Relaxed structures from a DFT study of one NO molecule in organosilicate glass (SiCOH) with two methyl groups to three Si (modelled as Si27C18O45H54)

They can include metastable forms, forms that only their symmetry keeps from distorting, and reference structures, such as a clean host or a free molecule. Many lattices were held, and may come from another functional. Learned potentials proposed many of the starting structures, and made any amorphous part.

A cell of the film with one added NO (18 C, 54 H, 1 N, 46 O and 27 Si atoms, net moment 1 μB), relaxed in r2SCAN+rVV10:
146
Lattice="12.0639 -0.3809 0.3076 -0.384 12.4813 -0.1706 0.303 -0.1637 11.7878" pbc="T T T"
N 5.326 8.159 0.232
H 4.975 11.101 0.171
Si 6.749 0.677 0.307
O 5.473 1.671 0.257
Si 3.96 2.248 0.288
H 10.903 2.483 0.277
C 11.878 2.972 0.332
H 6.709 10.732 0.255
H 0.483 2.688 0.585
O 8.86 8.985 0.62
C 5.932 11.429 0.589
O 11.641 11.803 0.642
Si 7.508 5.082 0.653
O 2.946 1.089 0.818
O 2.273 8.013 0.802
O 0.259 9.691 0.881
O 1.235 5.587 0.962
Si 11.786 4.63 1.121
O 8.069 6.512 1.137
O 8.421 3.844 1.214
O 6.041 4.891 1.303
O 7.808 1.234 1.408
O 3.876 3.418 1.414
Si 0.069 11.173 1.506
O 3.738 6.04 1.597
Si 2.246 6.639 1.644
H 5.872 11.326 1.677
Si 8.546 7.911 1.811
Si 4.603 4.735 1.979
O 1.496 11.679 2.088
Si 8.345 2.532 2.164
H 10.875 7.35 2.324
Si 2.616 0.646 2.357
O 11.121 4.581 2.609
O 9.849 2.27 2.737
O 7.312 8.586 2.654
C 9.988 7.626 2.898
O 1.572 1.717 3.012
O 11.044 10.783 2.995
H 4.869 1.315 3.107
H 4.256 12.04 3.08
O 1.798 6.898 3.17
C 4.151 0.53 3.372
O 7.398 2.82 3.459
H 10.23 8.534 3.452
Si 10.582 3.443 3.619
O 4.725 4.594 3.594
H 9.792 6.824 3.616
O 5.735 6.958 3.996
H 8.965 0.046 4.099
Si 6.632 8.307 4.085
H 8.298 10.801 4.177
H 3.921 0.66 4.432
Si 0.714 1.932 4.382
O 2.999 8.94 4.374
O 11.789 2.824 4.472
Si 1.858 7.784 4.508
O 5.613 9.508 4.5
Si 10.659 11.358 4.472
O 9.433 4.045 4.614
C 8.853 11.668 4.551
Si 5.516 5.509 4.672
Si 7.877 3.566 4.836
O 0.412 8.434 4.75
O 11.888 0.226 4.966
O 6.951 4.878 5.045
O 7.794 8.12 5.181
Si 4.22 9.423 5.351
H 2.487 3.115 5.593
O 11.116 10.262 5.574
H 8.531 11.85 5.581
H 2.902 11.454 5.651
C 1.793 2.3 5.827
O 2.273 6.847 5.78
O 4.64 5.65 6.024
H 4.609 11.78 6.003
H 2.377 1.427 6.137
Si 11.523 8.805 6.142
C 3.804 11.049 6.119
H 6.686 1.946 6.193
H 8.432 1.686 6.347
C 7.654 2.452 6.28
O 10.184 7.899 6.314
O 4.376 8.256 6.504
Si 8.593 8.077 6.59
H 1.182 2.611 6.682
Si 3.654 6.788 6.658
H 7.641 3.029 7.21
H 8.272 5.736 7.231
H 3.607 10.925 7.189
O 8.368 9.528 7.294
H 1.188 10.12 7.274
C 0.375 9.398 7.419
C 8.007 6.706 7.66
H 6.919 6.731 7.79
H 0.819 8.459 7.764
H 5.816 11.228 8.049
H 11.992 6.032 8.285
C 3.343 6.375 8.416
H 0.244 -0.04 8.524
H 9.137 2.392 8.518
H 2.943 5.359 8.5
H 11.799 9.398 8.528
H 5.595 9.529 8.498
H 10.783 1.755 8.634
H 8.475 6.787 8.645
Si 7.939 10.231 8.684
O 8.719 11.668 8.723
C 6.118 10.455 8.761
H 2.634 7.061 8.888
H 10.872 4.852 8.963
H 0.536 5.105 9.003
H 4.279 6.411 8.983
C 9.862 1.943 9.197
C 11.777 5.433 9.175
H 1.276 12.075 9.355
C 0.685 0.087 9.52
H 0.858 1.155 9.686
H 3.713 1.878 9.688
H 2.083 10.161 9.727
H 5.788 10.769 9.753
O 8.427 9.298 9.935
Si 9.228 0.403 9.974
H 10.088 2.673 9.981
H 4.519 3.415 10.04
H 8.701 4.912 10.153
H 7.043 5.521 10.187
H 7.354 3.776 10.343
C 3.78 2.696 10.412
O 10.239 7.434 10.437
H 3.552 9.409 10.355
H 2.81 3.201 10.455
O 7.761 0.634 10.633
C 7.719 4.775 10.614
C 2.619 9.903 10.645
Si 11.529 6.466 10.678
O 0.762 7.778 10.675
O 10.855 9.981 10.693
H 0.506 3.284 10.792
O 5.631 7.701 10.889
Si 9.674 8.887 10.88
Si 11.243 11.544 10.971
O 10.25 -0.067 11.16
H 2.87 10.828 11.175
Si 1.599 8.76 11.666
O 11.247 5.515 11.977

A cell of the film with one added NO (18 C, 54 H, 1 N, 46 O and 27 Si atoms, net moment 1 μB), relaxed in r2SCAN+rVV10:
146
Lattice="12.0639 -0.3809 0.3076 -0.384 12.4813 -0.1706 0.303 -0.1637 11.7878" pbc="T T T"
H 4.966 11.079 0.111
O 5.465 1.663 0.246
O 5.503 8.073 0.231
Si 6.733 0.658 0.3
Si 3.956 2.251 0.292
H 10.906 2.479 0.274
C 11.879 2.973 0.326
H 6.696 10.718 0.266
H 0.489 2.694 0.577
O 8.872 8.962 0.631
C 5.903 11.411 0.569
O 11.634 11.797 0.649
Si 7.499 5.073 0.666
O 2.936 1.098 0.819
O 2.277 8.012 0.799
O 0.261 9.689 0.894
O 1.219 5.596 0.972
Si 11.774 4.632 1.114
O 8.399 3.807 1.186
O 8.108 6.481 1.156
O 7.788 1.203 1.413
O 3.891 3.413 1.427
O 6.046 4.907 1.353
Si 0.066 11.172 1.514
O 3.726 6.031 1.608
Si 2.24 6.642 1.648
H 5.799 11.309 1.654
Si 8.569 7.887 1.824
Si 4.597 4.736 2.002
O 1.492 11.686 2.093
Si 8.326 2.51 2.155
H 10.903 7.352 2.337
Si 2.607 0.656 2.359
O 11.091 4.578 2.593
O 9.832 2.259 2.732
O 7.325 8.55 2.662
C 10.015 7.62 2.911
O 1.559 1.723 3.012
O 11.043 10.782 3.005
H 4.865 1.325 3.096
H 4.242 12.054 3.1
O 1.791 6.91 3.174
C 4.143 0.549 3.374
O 7.378 2.814 3.445
H 10.249 8.532 3.462
Si 10.56 3.44 3.607
O 4.698 4.596 3.619
H 9.827 6.818 3.631
O 5.753 6.94 4.026
H 8.946 0.039 4.101
Si 6.656 8.285 4.102
H 8.298 10.789 4.152
H 3.914 0.699 4.432
Si 0.696 1.943 4.378
O 3.037 8.934 4.358
O 11.773 2.833 4.46
Si 1.874 7.803 4.505
O 5.648 9.495 4.513
Si 10.648 11.364 4.477
C 8.838 11.656 4.543
O 9.41 4.039 4.603
Si 5.504 5.495 4.699
O 0.443 8.485 4.747
Si 7.861 3.538 4.832
O 11.866 0.24 4.964
O 6.924 4.835 5.078
O 7.825 8.103 5.191
Si 4.244 9.423 5.348
H 2.464 3.129 5.594
O 11.107 10.28 5.589
H 2.913 11.447 5.626
H 8.504 11.82 5.572
C 1.772 2.312 5.826
O 2.273 6.869 5.786
O 4.628 5.654 6.048
H 4.619 11.793 5.958
H 2.358 1.441 6.136
Si 11.542 8.826 6.147
C 3.822 11.057 6.094
H 6.723 1.85 6.153
H 8.476 1.661 6.323
C 7.668 2.395 6.258
O 10.221 7.894 6.314
O 4.383 8.266 6.512
Si 8.628 8.054 6.598
H 1.159 2.622 6.681
Si 3.65 6.804 6.672
H 7.622 2.957 7.195
H 8.339 5.704 7.215
H 3.635 10.95 7.167
O 8.398 9.496 7.317
H 1.195 10.152 7.287
C 0.39 9.421 7.426
C 8.059 6.666 7.653
H 6.971 6.672 7.782
H 0.842 8.485 7.765
H 5.863 11.222 7.971
H 11.992 6.049 8.274
C 3.341 6.407 8.434
H 0.236 -0.033 8.533
H 9.124 2.382 8.519
H 2.953 5.388 8.534
H 11.807 9.409 8.535
H 5.595 9.541 8.464
H 10.774 1.756 8.641
H 8.524 6.745 8.64
Si 7.945 10.218 8.689
C 6.127 10.464 8.715
O 8.73 11.653 8.731
H 2.627 7.093 8.901
H 10.883 4.857 8.95
H 0.549 5.124 8.987
H 4.281 6.462 8.994
C 9.85 1.937 9.2
C 11.784 5.445 9.162
H 1.267 12.069 9.36
C 0.679 0.085 9.528
H 0.856 1.153 9.701
H 3.693 1.908 9.692
H 2.079 10.158 9.727
H 5.772 10.815 9.687
Si 9.224 0.394 9.977
H 10.067 2.668 9.986
O 8.404 9.295 9.96
H 4.511 3.436 10.054
H 8.649 4.911 10.153
H 7.008 5.565 10.222
H 7.275 3.81 10.348
C 3.771 2.719 10.424
O 10.234 7.435 10.423
H 3.555 9.435 10.375
H 2.804 3.229 10.479
O 7.753 0.617 10.631
C 7.67 4.794 10.627
Si 11.527 6.47 10.669
O 0.754 7.785 10.68
C 2.609 9.914 10.652
O 10.842 9.981 10.696
H 0.503 3.288 10.785
N 5.647 7.876 10.866
Si 9.666 8.881 10.887
Si 11.235 11.542 10.978
O 10.245 -0.065 11.168
H 2.839 10.847 11.178
Si 1.597 8.763 11.671
O 11.241 5.512 11.961

A cell of the film with one added NO (18 C, 54 H, 1 N, 46 O and 27 Si atoms, net moment 1 μB), relaxed in r2SCAN+rVV10:
146
Lattice="12.0639 -0.3809 0.3076 -0.384 12.4813 -0.1706 0.303 -0.1637 11.7878" pbc="T T T"
Si 6.652 0.724 0.177
H 6.575 10.783 0.224
Si 3.925 2.36 0.297
C 11.861 2.954 0.3
C 5.768 11.491 0.444
H 0.442 2.656 0.561
Si 7.461 5.125 0.692
O 8.926 9.001 0.668
O 11.577 11.81 0.67
O 2.929 1.165 0.781
O 2.246 7.981 0.838
O 0.261 9.699 0.858
O 1.2 5.558 0.996
O 8.371 3.839 1.141
Si 11.755 4.604 1.104
O 8.136 6.524 1.113
O 7.663 1.265 1.331
O 6.081 4.995 1.52
Si 0.075 11.174 1.496
H 5.562 11.415 1.515
O 4.022 3.354 1.579
O 3.704 5.978 1.615
Si 2.225 6.603 1.671
Si 8.604 7.902 1.832
O 1.521 11.696 2.013
Si 8.256 2.535 2.098
Si 4.618 4.748 2.109
Si 2.62 0.672 2.311
H 10.93 7.335 2.321
O 11.052 4.537 2.573
O 9.754 2.235 2.674
O 7.353 8.536 2.686
C 10.049 7.598 2.911
H 4.954 1.192 2.963
O 1.562 1.712 2.989
O 11.107 10.752 3.032
O 1.802 6.859 3.206
H 4.151 11.988 3.168
C 4.158 0.534 3.325
O 7.319 2.844 3.396
H 10.298 8.495 3.479
Si 10.51 3.389 3.568
H 9.861 6.782 3.614
O 4.652 4.657 3.73
H 9.021 0.052 4.106
O 5.809 6.944 4.113
Si 6.722 8.282 4.145
H 8.351 10.801 4.113
O 3.132 8.876 4.324
H 3.958 0.831 4.359
Si 0.704 1.93 4.357
O 11.716 2.758 4.41
Si 1.936 7.784 4.511
Si 10.698 11.338 4.498
C 8.891 11.654 4.536
O 9.378 3.989 4.581
O 5.723 9.497 4.57
O 0.534 8.526 4.748
Si 7.829 3.492 4.813
Si 5.522 5.511 4.794
O 11.942 0.195 4.998
O 6.917 4.788 5.141
O 7.917 8.098 5.203
Si 4.288 9.422 5.347
H 2.434 3.228 5.512
H 2.913 11.435 5.528
O 11.119 10.249 5.619
H 8.537 11.799 5.561
C 1.779 2.391 5.779
O 2.316 6.869 5.811
H 4.602 11.814 5.907
H 6.743 1.682 6.02
C 3.812 11.068 6.032
H 2.404 1.552 6.104
H 8.494 1.587 6.242
C 7.649 2.277 6.179
O 4.681 5.693 6.163
Si 11.607 8.808 6.159
O 10.32 7.822 6.303
H 1.164 2.7 6.631
Si 8.732 7.994 6.601
O 4.391 8.306 6.553
Si 3.67 6.843 6.733
H 7.537 2.79 7.139
H 3.594 10.98 7.101
H 8.474 5.636 7.195
H 1.229 10.156 7.322
C 0.436 9.41 7.447
O 8.538 9.421 7.354
C 8.158 6.588 7.631
H 7.068 6.564 7.731
H 0.901 8.478 7.783
H 5.875 10.954 7.791
H 11.952 6.057 8.265
H 9.163 2.332 8.405
H 0.297 -0.05 8.55
C 3.322 6.482 8.495
H 5.696 9.339 8.484
N 5.351 1.055 8.603
H 10.814 1.728 8.615
H 2.96 5.455 8.61
H 8.597 6.675 8.629
H 11.838 9.379 8.552
C 6.167 10.316 8.63
Si 7.992 10.165 8.678
O 8.724 11.627 8.696
H 2.575 7.156 8.923
H 10.859 4.859 8.954
H 0.531 5.128 8.961
O 4.519 0.422 9.119
C 9.864 1.913 9.128
H 4.24 6.574 9.086
C 11.762 5.448 9.153
H 1.294 12.092 9.441
H 5.77 10.761 9.544
C 0.7 0.096 9.559
H 0.854 1.169 9.716
H 2.155 10.1 9.718
Si 9.22 0.385 9.92
H 3.053 2.453 9.926
H 10.041 2.667 9.904
O 8.414 9.302 10
H 4.412 3.577 10.065
H 8.438 4.92 10.128
H 6.848 5.667 10.307
H 7.022 3.898 10.409
O 10.242 7.443 10.447
H 3.606 9.371 10.418
O 7.738 0.638 10.54
C 3.591 3.107 10.617
C 7.488 4.856 10.667
Si 11.525 6.464 10.67
O 0.766 7.762 10.679
C 2.657 9.861 10.661
O 10.857 9.991 10.682
H 0.519 3.274 10.773
Si 9.686 8.893 10.911
H 2.91 3.896 10.952
Si 11.221 11.555 10.979
O 10.221 -0.063 11.133
H 2.88 10.798 11.182
Si 1.606 8.737 11.674
H 5.175 11.001 11.696
O 5.703 1.581 11.802
H 11.183 2.315 12.002
O 11.241 5.498 11.955

A cell of the film with one added NO (18 C, 54 H, 1 N, 46 O and 27 Si atoms, net moment 1 μB), relaxed in r2SCAN+rVV10:
146
Lattice="12.0639 -0.3809 0.3076 -0.384 12.4813 -0.1706 0.303 -0.1637 11.7878" pbc="T T T"
Si 6.659 0.742 0.16
H 6.531 10.791 0.167
Si 3.936 2.364 0.296
C 11.842 2.957 0.301
C 5.735 11.512 0.387
H 0.42 2.657 0.564
Si 7.453 5.119 0.706
O 8.908 8.996 0.677
O 11.582 11.82 0.684
O 2.959 1.155 0.783
O 2.227 7.974 0.85
O 0.262 9.707 0.858
O 1.186 5.549 1.005
O 8.349 3.821 1.146
Si 11.737 4.605 1.108
O 8.148 6.506 1.131
O 7.671 1.239 1.336
O 6.072 5.007 1.538
Si 0.086 11.18 1.504
H 5.511 11.422 1.454
O 4.005 3.371 1.57
O 3.69 5.986 1.639
Si 2.205 6.597 1.684
Si 8.607 7.891 1.843
O 1.537 11.696 2.014
Si 8.251 2.515 2.102
Si 4.607 4.753 2.12
Si 2.635 0.672 2.313
H 10.942 7.347 2.321
O 11.024 4.539 2.572
O 9.753 2.226 2.676
O 7.357 8.514 2.703
C 10.062 7.604 2.914
H 4.953 1.226 2.982
O 1.568 1.71 2.98
O 11.125 10.754 3.046
O 1.768 6.847 3.217
H 4.184 12.01 3.164
C 4.169 0.547 3.334
O 7.314 2.818 3.402
H 10.305 8.506 3.478
Si 10.502 3.382 3.57
H 9.883 6.79 3.621
O 4.643 4.647 3.741
H 9.024 0.043 4.115
O 5.834 6.916 4.142
H 8.37 10.789 4.123
Si 6.735 8.26 4.165
O 3.15 8.835 4.316
H 3.96 0.826 4.371
Si 0.714 1.937 4.35
O 11.724 2.762 4.397
Si 1.933 7.77 4.52
Si 10.712 11.343 4.509
C 8.903 11.647 4.545
O 9.369 3.962 4.595
O 5.733 9.471 4.591
Si 7.822 3.455 4.825
Si 5.52 5.485 4.814
O 0.55 8.541 4.766
O 11.951 0.205 5.001
O 6.902 4.74 5.17
O 7.939 8.092 5.217
Si 4.289 9.397 5.35
H 2.448 3.241 5.494
H 2.891 11.396 5.503
O 11.133 10.261 5.636
H 8.548 11.789 5.57
C 1.793 2.405 5.766
O 2.307 6.853 5.821
H 4.577 11.803 5.859
H 6.739 1.633 6.005
C 3.799 11.049 6.008
H 2.42 1.569 6.094
H 8.489 1.535 6.239
C 7.644 2.225 6.18
O 4.672 5.678 6.177
Si 11.622 8.82 6.178
O 10.339 7.831 6.325
H 1.181 2.719 6.619
Si 8.749 7.996 6.618
O 4.381 8.292 6.568
Si 3.66 6.828 6.745
H 7.525 2.726 7.145
H 3.589 10.986 7.08
H 8.486 5.637 7.204
H 1.243 10.17 7.343
O 8.547 9.424 7.368
C 0.45 9.422 7.466
C 8.172 6.588 7.643
H 7.081 6.568 7.741
H 5.928 10.963 7.709
H 0.916 8.491 7.802
H 11.942 6.074 8.266
O 5.177 1.171 8.394
H 9.202 2.334 8.378
C 3.307 6.468 8.506
H 5.678 9.406 8.502
H 0.317 -0.061 8.563
H 10.849 1.734 8.614
H 2.936 5.444 8.619
H 8.609 6.67 8.643
H 11.852 9.389 8.572
C 6.18 10.374 8.597
Si 8.003 10.185 8.682
O 8.746 11.64 8.701
H 10.834 4.884 8.945
H 2.565 7.148 8.934
H 0.503 5.132 8.957
N 4.588 0.411 9.051
C 9.894 1.924 9.115
H 4.226 6.553 9.099
C 11.742 5.462 9.15
H 5.782 10.889 9.474
H 1.308 12.074 9.459
C 0.718 0.085 9.573
H 0.879 1.158 9.727
H 2.18 10.076 9.714
Si 9.241 0.406 9.918
H 3.015 2.411 9.945
H 10.061 2.688 9.883
H 4.384 3.534 10.02
O 8.401 9.323 10.012
H 8.427 4.924 10.143
H 6.839 5.676 10.326
H 7.007 3.905 10.42
H 3.618 9.351 10.442
O 7.76 0.67 10.533
O 10.23 7.455 10.451
C 3.577 3.078 10.604
C 7.476 4.861 10.682
Si 11.512 6.472 10.672
O 0.755 7.767 10.682
C 2.667 9.845 10.667
O 10.844 10.002 10.703
H 0.506 3.278 10.776
H 2.903 3.875 10.935
Si 9.673 8.903 10.922
Si 11.228 11.562 10.992
O 10.239 -0.039 11.135
H 2.886 10.788 11.179
H 5.145 11.052 11.619
Si 1.602 8.735 11.679
O 5.735 1.632 11.813
H 11.165 2.32 11.997
O 11.231 5.503 11.955

A cell of the film with one added NO (18 C, 54 H, 1 N, 46 O and 27 Si atoms, net moment 1 μB), relaxed in r2SCAN+rVV10:
146
Lattice="12.0639 -0.3809 0.3076 -0.384 12.4813 -0.1706 0.303 -0.1637 11.7878" pbc="T T T"
H 4.899 11.117 0.063
O 5.434 1.691 0.157
Si 6.693 0.674 0.266
Si 3.939 2.299 0.317
H 10.895 2.475 0.26
C 11.873 2.96 0.3
H 6.617 10.727 0.267
H 0.481 2.677 0.548
C 5.829 11.438 0.541
O 8.888 8.977 0.645
Si 7.464 5.086 0.664
O 11.641 11.812 0.666
O 2.929 1.131 0.836
O 2.269 7.986 0.824
O 0.286 9.699 0.88
O 1.236 5.561 0.968
O 8.369 3.801 1.124
Si 11.785 4.621 1.083
O 8.14 6.483 1.092
O 7.728 1.214 1.401
O 3.951 3.397 1.513
O 6.066 4.961 1.462
Si 0.086 11.174 1.515
H 5.694 11.355 1.624
O 3.719 6.017 1.689
Si 2.229 6.617 1.674
Si 8.587 7.87 1.808
Si 8.287 2.525 2.121
Si 4.614 4.741 2.091
O 1.51 11.693 2.095
H 10.924 7.343 2.312
Si 2.598 0.677 2.371
O 11.079 4.578 2.55
O 9.792 2.272 2.705
O 7.326 8.479 2.663
C 10.034 7.597 2.893
O 1.52 1.719 3.016
O 11.067 10.756 3.007
H 4.867 1.34 3.083
O 1.735 6.885 3.189
H 4.209 12.085 3.172
C 4.129 0.593 3.397
O 7.344 2.857 3.408
H 10.263 8.503 3.455
Si 10.53 3.457 3.57
H 9.854 6.785 3.603
O 4.694 4.582 3.706
H 8.902 -0.046 4.028
H 8.309 10.693 4.043
O 5.861 6.856 4.129
Si 6.716 8.23 4.132
O 3.091 8.865 4.325
H 3.903 0.801 4.447
Si 0.635 1.944 4.366
O 11.733 2.848 4.438
O 9.38 4.084 4.548
Si 1.882 7.788 4.509
O 5.69 9.428 4.537
Si 10.62 11.345 4.46
C 8.799 11.572 4.471
Si 7.874 3.481 4.827
Si 5.518 5.435 4.808
O 0.489 8.542 4.759
O 11.775 0.26 4.937
O 6.878 4.686 5.245
O 7.923 8.116 5.187
Si 4.269 9.383 5.337
H 8.417 11.712 5.486
H 2.43 3.064 5.609
O 11.104 10.301 5.6
H 2.933 11.416 5.553
C 1.699 2.279 5.831
O 2.263 6.86 5.8
H 7.103 1.454 5.949
H 4.641 11.768 5.862
C 3.844 11.039 6.028
H 2.238 1.377 6.141
C 7.882 2.198 6.144
O 4.616 5.651 6.129
H 8.84 1.672 6.2
Si 11.584 8.865 6.166
O 10.288 7.901 6.358
O 4.366 8.264 6.54
Si 8.692 8.061 6.613
H 1.091 2.611 6.68
Si 3.625 6.808 6.712
H 7.676 2.65 7.119
H 3.667 10.97 7.106
N 4.664 2.534 7.208
H 8.405 5.708 7.217
O 8.445 9.501 7.328
H 1.234 10.225 7.295
C 0.439 9.484 7.436
O 4.932 1.51 7.699
C 8.105 6.666 7.651
H 7.014 6.661 7.751
H 0.905 8.552 7.773
H 5.893 11.203 7.914
H 11.985 6.094 8.244
H 9.127 2.411 8.542
C 3.294 6.438 8.475
H 5.632 9.542 8.466
H 11.854 9.459 8.55
H 0.257 -0.013 8.551
H 2.942 5.408 8.587
H 8.544 6.748 8.65
H 10.786 1.816 8.69
Si 7.977 10.236 8.689
C 6.157 10.477 8.689
O 8.76 11.673 8.728
H 10.868 4.909 8.919
H 0.536 5.148 8.935
H 2.55 7.106 8.919
C 11.779 5.482 9.127
H 4.221 6.533 9.052
C 9.848 1.972 9.232
H 1.28 12.071 9.383
C 0.697 0.099 9.548
H 5.792 10.864 9.643
H 0.884 1.164 9.726
H 2.17 10.126 9.731
H 3.36 2.121 9.807
Si 9.235 0.409 9.983
H 10.034 2.697 10.031
O 8.422 9.323 9.971
H 4.448 3.492 10.074
H 8.468 4.908 10.104
H 6.852 5.603 10.27
H 7.082 3.84 10.375
O 10.25 7.457 10.429
H 3.621 9.397 10.429
C 3.661 2.883 10.531
O 7.754 0.612 10.617
C 7.516 4.813 10.635
H 2.806 3.535 10.731
Si 11.542 6.488 10.65
O 0.775 7.794 10.67
C 2.671 9.885 10.673
O 10.856 9.999 10.709
H 0.489 3.264 10.755
Si 9.679 8.901 10.898
Si 11.245 11.559 10.993
O 10.254 -0.047 11.178
H 2.893 10.821 11.198
Si 1.623 8.75 11.677
O 11.27 5.51 11.928

A cell of the film with one added NO (18 C, 54 H, 1 N, 46 O and 27 Si atoms, net moment 1 μB), relaxed in r2SCAN+rVV10:
146
Lattice="12.0639 -0.3809 0.3076 -0.384 12.4813 -0.1706 0.303 -0.1637 11.7878" pbc="T T T"
H 4.917 11.081 0.183
Si 6.71 0.641 0.337
O 5.451 1.66 0.267
Si 3.95 2.268 0.333
H 10.937 2.477 0.272
C 11.913 2.967 0.299
H 6.641 10.695 0.347
H 0.531 2.689 0.54
Si 7.473 5.067 0.644
O 8.877 8.965 0.623
C 5.858 11.407 0.635
O 11.667 11.813 0.65
O 2.295 8.004 0.812
O 2.922 1.126 0.867
O 0.298 9.701 0.885
O 1.278 5.572 0.951
O 8.379 3.785 1.112
Si 11.826 4.63 1.078
O 8.138 6.466 1.082
O 7.776 1.191 1.437
O 6.064 4.932 1.422
O 3.908 3.433 1.463
Si 0.084 11.177 1.513
O 3.748 6.05 1.71
Si 2.253 6.639 1.669
H 5.751 11.329 1.722
Si 8.575 7.861 1.79
Si 8.318 2.524 2.131
Si 4.616 4.742 2.068
O 1.492 11.699 2.129
H 10.911 7.352 2.313
Si 2.584 0.681 2.403
O 11.128 4.593 2.549
O 7.305 8.469 2.633
O 9.825 2.295 2.711
C 10.016 7.602 2.886
O 1.514 1.73 3.047
O 11.036 10.763 2.978
H 4.823 1.392 3.154
O 1.732 6.909 3.173
H 4.228 12.12 3.179
C 4.112 0.608 3.435
O 7.373 2.864 3.414
H 10.234 8.512 3.446
Si 10.557 3.487 3.571
H 9.835 6.792 3.598
O 4.718 4.552 3.679
H 8.866 -0.053 4.002
H 8.273 10.686 4.017
O 5.848 6.845 4.108
Si 6.69 8.227 4.101
O 3.039 8.903 4.345
Si 0.61 1.944 4.388
Si 10.585 11.347 4.432
C 8.764 11.566 4.444
H 3.868 0.768 4.488
O 11.737 2.872 4.464
O 9.397 4.134 4.525
Si 1.854 7.795 4.507
O 5.653 9.42 4.487
Si 7.905 3.505 4.824
Si 5.52 5.42 4.787
O 0.441 8.509 4.763
O 11.725 0.269 4.911
O 6.887 4.693 5.24
O 7.891 8.137 5.165
Si 4.255 9.383 5.327
H 8.383 11.706 5.46
O 11.081 10.301 5.567
H 2.983 11.455 5.588
H 2.355 3.051 5.709
O 2.256 6.857 5.785
H 7.257 1.422 5.928
C 1.635 2.246 5.885
H 4.706 11.739 5.897
C 7.968 2.224 6.145
O 4.601 5.627 6.099
C 3.881 11.038 6.053
H 2.185 1.351 6.195
H 8.962 1.774 6.227
Si 11.547 8.869 6.156
O 10.239 7.926 6.37
O 4.373 8.246 6.51
Si 8.64 8.098 6.603
H 0.993 2.544 6.722
Si 3.623 6.795 6.686
O 4.843 2.519 6.802
H 7.697 2.655 7.112
H 3.702 10.955 7.129
H 8.306 5.755 7.232
O 8.386 9.549 7.298
H 1.21 10.24 7.263
C 0.412 9.504 7.418
N 4.776 1.588 7.5
C 8.029 6.725 7.654
H 6.938 6.745 7.754
H 0.874 8.575 7.765
H 5.837 11.263 8.072
H 12.018 6.087 8.239
C 3.302 6.437 8.454
H 11.834 9.494 8.531
H 5.617 9.553 8.482
H 9.071 2.43 8.617
H 2.948 5.409 8.581
H 8.469 6.807 8.652
Si 7.961 10.249 8.692
O 8.742 11.687 8.742
H 12.276 -0.37 8.847
H 10.739 1.857 8.75
C 6.139 10.473 8.766
H 10.892 4.912 8.918
H 0.558 5.141 8.937
H 2.562 7.11 8.896
H 4.233 6.537 9.025
C 11.806 5.48 9.125
C 9.799 1.988 9.297
H 1.256 12.074 9.333
C 0.676 0.107 9.529
H 0.874 1.169 9.713
H 2.165 10.158 9.735
H 3.551 1.931 9.771
H 5.809 10.766 9.764
O 8.446 9.308 9.937
Si 9.213 0.403 10.019
H 9.978 2.701 10.11
H 4.522 3.39 10.053
H 8.499 4.927 10.091
H 6.862 5.571 10.248
H 7.143 3.816 10.34
O 10.27 7.45 10.422
H 3.623 9.431 10.418
C 3.742 2.747 10.476
H 2.829 3.343 10.571
C 7.546 4.799 10.613
Si 11.568 6.491 10.645
O 7.734 0.569 10.669
H 0.513 3.273 10.748
O 0.796 7.806 10.662
C 2.673 9.913 10.672
O 10.866 9.995 10.711
Si 9.69 8.892 10.884
Si 11.248 11.558 10.989
O 10.25 -0.061 11.195
H 2.894 10.847 11.201
Si 1.637 8.765 11.674
O 11.303 5.515 11.926
